Relaxed structures: P-6m2 WC(10-10) on P6/mmm YSi2(10-10)

2 cells of WC(10-10) on 1 of YSi2(10-10), with [1-21-3] along [0001]; the film is strained by +0.8% and −2.6% in the plane and +0.5% along its normal. The learned potential PET-MAD placed the film on the substrate, for up to three pairs of terminations. DFT then relaxed up to 6 Å on each side of the interface, with the rest of the substrate held and the rest of the film rigid, and the same atoms of each slab alone.

The interface (10 C, 8 Si, 10 W and 4 Y atoms), relaxed in r2SCAN+rVV10:
32
Lattice="3.9753 0 0 0 4.0667 0 0 0 38.4" pbc="T T F"
Si 1.988 4.065 6.767
Y 0.001 2.034 7.852
Si 1.989 4.065 9.044
Si 1.989 2.03 10.245
Y 3.974 4.066 11.447
Si 1.988 2.033 12.562
Si 1.988 0 13.736
Y 3.975 2.033 14.876
Si 1.986 0.001 16.077
Si 1.985 2.035 17.166
Y 3.971 0.003 18.369
Si 1.982 2.037 19.417
C 2.98 1.028 20.694
C 0.983 3.045 20.694
W 0.974 1.007 21.527
W 2.989 3.066 21.528
C 3.969 0.003 23.202
C 1.981 2.036 23.199
W 1.981 0.003 24.045
W 3.969 2.036 24.046
C 2.976 1.018 25.722
C 0.988 3.052 25.722
W 0.986 1.021 26.572
W 2.974 3.055 26.572
C 3.966 0.002 28.248
C 1.978 2.035 28.248
W 1.979 0.006 29.112
W 3.967 2.039 29.112
C 2.972 1.022 30.814
C 0.984 3.055 30.814
W 0.986 1.024 31.563
W 2.973 3.058 31.563

The strained slab of P-6m2 WC(10-10) alone (10 C and 10 W atoms), relaxed in r2SCAN+rVV10:
20
Lattice="3.9753 0 0 0 4.0667 0 0 0 24" pbc="T T F"
C 2.97 1.02 6.643
C 0.982 3.053 6.643
W 0.982 1.02 7.27
W 2.97 3.053 7.27
C 3.963 0.003 8.977
C 1.976 2.036 8.977
W 1.976 0.003 9.822
W 3.963 2.036 9.822
C 2.97 1.018 11.505
C 0.983 3.052 11.505
W 0.981 1.022 12.355
W 2.968 3.055 12.355
C 3.96 0.002 14.031
C 1.972 2.035 14.031
W 1.973 0.006 14.895
W 3.961 2.039 14.895
C 2.966 1.022 16.598
C 0.978 3.055 16.598
W 0.98 1.024 17.346
W 2.968 3.058 17.346
